Relaxed surfaces of MgZn2O3 (P63mc)

Miller indices refer to the conventional cell with roughly a = 3.2 Å, c = 15.5 Å. A slab's termination, or an adsorbate's site, needn't be the most stable one. Unless it was free, the lattice is the bulk crystal's, which may come from another functional.

A (10-10) slab (8 Mg, 24 O and 16 Zn atoms), relaxed in r2SCAN:
48
Lattice="3.2515 0 0 0 15.4779 0 0 0 23.7063" pbc="T T F"
O 1.626 1.912 7.187
O 1.626 7.14 7.224
O 1.626 12.37 7.194
Mg 1.626 0.055 7.361
Zn 1.626 5.321 7.477
Zn 1.626 10.546 7.54
Zn 0 2.53 7.975
Mg 0 7.751 8.004
O 0 4.514 8.098
O 0 9.727 8.133
Zn 0 12.916 8.065
O 0 14.887 8.125
O 0 7.154 9.941
O 0 1.955 9.966
Zn 0 5.182 9.997
O 0 12.3 9.991
Mg 0 15.47 10.029
Zn 0 10.333 10.089
Zn 1.626 2.577 10.848
O 1.626 4.566 10.907
Mg 1.626 7.704 10.873
O 1.626 9.687 10.946
Zn 1.626 12.911 10.917
O 1.626 14.885 10.94
O 1.626 1.948 12.76
Zn 1.626 5.172 12.79
O 1.626 7.146 12.766
O 1.626 12.305 12.8
Mg 1.626 15.443 12.833
Zn 1.626 10.316 12.859
Zn 0 2.594 13.618
O 0 4.561 13.715
Mg 0 7.731 13.678
O 0 9.694 13.74
Zn 0 12.921 13.71
O 0 14.893 13.766
O 0 1.988 15.573
Zn 0 5.177 15.642
O 0 7.148 15.581
O 0 12.253 15.608
Mg 0 0.012 15.703
Zn 0 10.269 15.731
Zn 1.626 2.808 16.167
Zn 1.626 13.06 16.229
Mg 1.626 7.794 16.345
O 1.626 4.631 16.512
O 1.626 9.651 16.519
O 1.626 14.879 16.483

A (11-20) slab (14 Mg, 42 O and 28 Zn atoms), relaxed in r2SCAN:
84
Lattice="5.6318 0 0 0 15.4779 0 0 0 24.0745" pbc="T T F"
Mg 1.97 0.055 7.235
O 1.853 1.936 7.173
O 3.78 4.561 7.16
O 1.888 7.131 7.181
Mg 3.661 7.794 7.235
O 3.779 9.675 7.173
O 1.852 12.3 7.16
O 3.744 14.87 7.181
Zn 3.525 2.722 7.429
Zn 2.064 5.297 7.409
Zn 2.107 10.461 7.429
Zn 3.568 13.036 7.409
Zn 0.911 2.565 8.744
Zn 4.72 5.178 8.748
Mg 0.928 7.736 8.743
Zn 4.72 10.304 8.744
Zn 0.912 12.917 8.748
Mg 4.704 15.475 8.743
O 4.673 1.969 8.799
O 0.944 4.548 8.797
O 4.688 7.157 8.758
O 0.959 9.708 8.799
O 4.688 12.287 8.797
O 0.944 14.896 8.758
O 1.865 1.963 10.407
Zn 3.736 2.596 10.439
O 3.76 4.581 10.403
Zn 1.878 5.181 10.431
O 1.862 7.159 10.4
Mg 3.748 7.718 10.404
O 3.767 9.702 10.407
Zn 1.895 10.335 10.439
O 1.872 12.32 10.403
Zn 3.754 12.92 10.431
O 3.77 14.898 10.4
Mg 1.884 15.457 10.404
O 4.69 1.963 12.037
Zn 0.939 2.578 12.037
O 0.932 4.566 12.037
Zn 4.688 5.179 12.037
O 4.684 7.158 12.037
Mg 0.933 7.722 12.037
O 0.942 9.702 12.037
Zn 4.693 10.317 12.037
O 4.699 12.305 12.037
Zn 0.943 12.918 12.037
O 0.948 14.897 12.037
Mg 4.699 15.461 12.037
Zn 3.736 2.596 13.635
Zn 1.878 5.181 13.644
Zn 1.895 10.335 13.635
Zn 3.754 12.92 13.644
O 1.865 1.963 13.667
O 3.76 4.581 13.672
O 1.862 7.159 13.674
Mg 3.748 7.718 13.671
O 3.767 9.702 13.667
O 1.872 12.32 13.672
O 3.77 14.898 13.674
Mg 1.884 15.457 13.671
O 4.673 1.969 15.276
Zn 0.911 2.565 15.33
O 0.944 4.548 15.278
Zn 4.72 5.178 15.326
O 4.688 7.157 15.317
Mg 0.928 7.736 15.331
O 0.959 9.708 15.276
Zn 4.72 10.304 15.33
O 4.688 12.287 15.278
Zn 0.912 12.917 15.326
O 0.944 14.896 15.317
Mg 4.704 15.475 15.331
Zn 3.525 2.722 16.646
Zn 2.107 10.461 16.646
Zn 2.064 5.297 16.665
Zn 3.568 13.036 16.665
Mg 1.97 0.055 16.839
Mg 3.661 7.794 16.839
O 1.853 1.936 16.901
O 3.78 4.561 16.915
O 1.888 7.131 16.893
O 3.779 9.675 16.901
O 1.852 12.3 16.915
O 3.744 14.87 16.893

A (21-30) slab (20 Mg, 60 O and 40 Zn atoms), relaxed in r2SCAN:
120
Lattice="8.6027 0 0 0 15.4779 0 0 0 24.2535" pbc="T T F"
O 1.884 1.934 7.148
O 1.894 12.31 7.148
O 1.914 7.138 7.177
Mg 2.013 0.065 7.262
Zn 2.017 5.309 7.431
O 3.745 4.568 7.544
Zn 2.081 10.474 7.462
Mg 3.634 7.786 7.595
O 3.754 9.671 7.569
O 3.747 14.868 7.583
Zn 3.448 2.729 7.768
Zn 3.516 13.036 7.772
O 7.369 1.874 8.233
O 7.372 12.383 8.24
O 7.378 7.136 8.254
Zn 0.55 2.513 8.436
Mg 0.587 7.756 8.434
Mg 7.418 15.474 8.353
O 0.631 4.51 8.53
Zn 7.493 5.312 8.508
O 0.637 9.735 8.549
Zn 0.607 12.908 8.475
O 0.652 14.893 8.495
Zn 7.503 10.547 8.56
Mg 4.347 0.013 9.308
O 4.314 1.979 9.332
Zn 4.362 5.177 9.282
O 4.332 7.156 9.294
Zn 4.355 10.3 9.298
O 4.324 12.277 9.352
Zn 6.196 2.553 9.57
Mg 6.173 7.744 9.608
Zn 6.16 12.922 9.641
O 6.176 4.532 9.658
O 6.198 9.714 9.675
O 6.166 14.888 9.68
O 1.238 1.961 10.31
Zn 1.256 5.179 10.334
O 1.223 7.159 10.281
O 1.244 12.313 10.318
Mg 1.258 15.463 10.328
Zn 1.285 10.331 10.388
Zn 3.05 2.593 10.735
O 3.089 4.583 10.712
Mg 3.065 7.706 10.702
O 3.101 9.691 10.734
O 3.095 14.895 10.729
Zn 3.072 12.918 10.755
O 6.764 1.957 11.408
Zn 6.755 5.179 11.441
O 6.752 7.153 11.404
O 6.774 12.306 11.43
Zn 6.765 10.331 11.493
Mg 6.776 15.464 11.452
Zn 0.008 2.572 11.718
O 0.009 4.567 11.73
Mg 0.004 7.712 11.724
O 0.018 9.699 11.75
Zn 0.02 12.915 11.745
O 0.028 14.894 11.752
O 3.669 1.96 12.504
Zn 3.667 5.176 12.509
O 3.659 7.155 12.502
Zn 3.679 10.311 12.536
O 3.678 12.306 12.523
Mg 3.683 15.451 12.529
Zn 5.524 2.592 12.761
O 5.516 4.567 12.824
Mg 5.514 7.725 12.802
O 5.526 9.696 12.846
Zn 5.535 12.918 12.812
O 5.538 14.892 12.85
O 0.586 1.953 13.519
Zn 0.615 5.179 13.498
O 0.592 7.156 13.524
Zn 0.636 10.332 13.519
O 0.598 12.322 13.541
Mg 0.622 15.445 13.551
Zn 2.402 2.592 13.866
O 2.443 4.574 13.935
Mg 2.429 7.724 13.925
O 2.448 9.7 13.943
Zn 2.431 12.918 13.919
O 2.464 14.898 13.973
Mg 6.117 0.005 14.646
O 6.092 1.975 14.578
Zn 6.13 5.183 14.612
O 6.123 7.149 14.573
O 6.114 12.271 14.596
Zn 6.094 10.292 14.683
O 7.965 4.538 14.902
Mg 7.943 7.752 14.945
O 7.975 9.718 14.922
Zn 7.935 2.561 14.955
Zn 7.928 12.916 14.972
O 7.957 14.895 14.959
O 3.05 1.996 15.705
Zn 4.786 2.808 15.693
O 3.056 12.249 15.723
Zn 4.796 13.051 15.746
Mg 3.1 0.017 15.819
Zn 3.08 5.169 15.779
O 3.035 7.155 15.758
Zn 3.136 10.252 15.818
Mg 4.871 7.735 15.9
O 4.917 4.644 16.013
O 4.92 9.613 16.02
O 4.912 14.875 16
Zn 0.171 5.297 16.481
Zn 0.239 10.468 16.486
Mg 0.053 0.047 16.659
O 8.535 1.932 16.684
O 8.543 7.129 16.67
O 8.545 12.307 16.71
Zn 1.606 2.735 16.792
Zn 1.67 13.048 16.822
Mg 1.674 7.804 16.992
O 1.793 4.571 17.106
O 1.803 9.673 17.105
O 1.772 14.877 17.077

A (20-21) slab (16 Mg, 48 O and 32 Zn atoms), relaxed in r2SCAN with the first 39 atoms held:
96
Lattice="3.2515 0 0 1.6258 31.0836 0 0 0 26.2359" pbc="T T F"
O 3.252 22.213 10.9
Zn 1.626 12.449 10.954
O 1.626 14.421 11.133
Zn 3.252 25.37 11.187
Zn 1.626 17.578 11.42
O 3.252 27.345 11.366
O 1.626 19.553 11.6
Mg 3.252 30.484 11.652
O 1.626 1.373 11.831
Mg 1.626 22.692 11.886
Zn 1.626 4.572 12.122
O 1.626 24.665 12.065
O 1.626 6.543 12.302
Zn 1.626 27.864 12.356
O 1.626 29.835 12.535
Zn 1.626 9.701 12.589
Zn 3.252 1.908 12.823
O 1.626 11.676 12.769
O 3.252 3.883 13.002
Mg 1.626 14.815 13.054
O 1.626 16.788 13.234
Mg 3.252 7.023 13.288
O 3.252 8.996 13.467
Zn 1.626 19.986 13.525
O 1.626 21.958 13.704
Zn 3.252 12.194 13.758
O 3.252 14.166 13.938
Zn 1.626 25.115 13.991
Zn 3.252 17.323 14.225
O 1.626 27.09 14.171
O 3.252 19.298 14.404
Mg 1.626 30.229 14.456
O 3.252 1.118 14.636
Mg 3.252 22.437 14.69
Zn 3.252 4.317 14.927
O 3.252 24.41 14.869
O 3.252 6.288 15.106
Zn 3.252 27.609 15.16
O 3.252 29.58 15.34
O 1.626 12.977 7.083
Mg 1.626 15.067 7.539
O 1.626 17.03 7.641
Zn 3.252 12.779 7.935
Zn 1.626 20.477 8.242
O 1.626 22.331 8.185
Zn 3.252 17.576 8.446
O 3.252 14.728 8.477
O 1.626 27.617 8.582
Zn 1.626 25.756 8.697
O 3.252 19.623 8.786
Mg 3.252 22.889 8.997
Mg 1.626 30.773 9.001
O 3.252 1.559 9.053
O 3.252 24.893 9.223
Zn 3.252 28.091 9.491
Zn 3.252 4.893 9.61
O 3.252 6.733 9.574
O 3.252 30.067 9.71
Zn 1.626 2.084 9.903
O 3.252 11.9 9.929
Zn 3.252 10.047 10.061
O 1.626 4.062 10.19
Mg 3.252 15.14 10.301
Mg 1.626 7.253 10.402
O 3.252 17.076 10.505
O 1.626 9.22 10.646
Zn 3.252 20.211 10.709
Zn 3.252 9.362 15.419
Zn 1.626 1.656 15.551
O 3.252 11.313 15.593
O 1.626 3.627 15.8
Mg 3.252 14.596 15.925
Mg 1.626 6.732 16.064
O 3.252 16.553 16.103
Zn 1.626 12.119 16.248
O 1.626 8.703 16.337
Zn 3.252 19.75 16.367
O 3.252 21.716 16.539
O 1.626 13.892 16.648
Zn 1.626 17.348 16.744
Zn 3.252 24.809 16.881
O 3.252 26.812 16.996
O 1.626 19.135 17.212
Mg 1.626 22.308 17.343
Mg 3.252 30.02 17.326
O 1.626 0.947 17.469
O 1.626 24.151 17.647
Zn 1.626 4.012 17.735
Zn 1.626 27.556 17.676
O 1.626 6.001 17.901
O 1.626 29.363 18.061
Zn 3.252 1.686 18.161
Zn 1.626 8.697 18.302
O 3.252 3.516 18.654
Mg 3.252 6.319 18.831
O 3.252 8.226 19.108
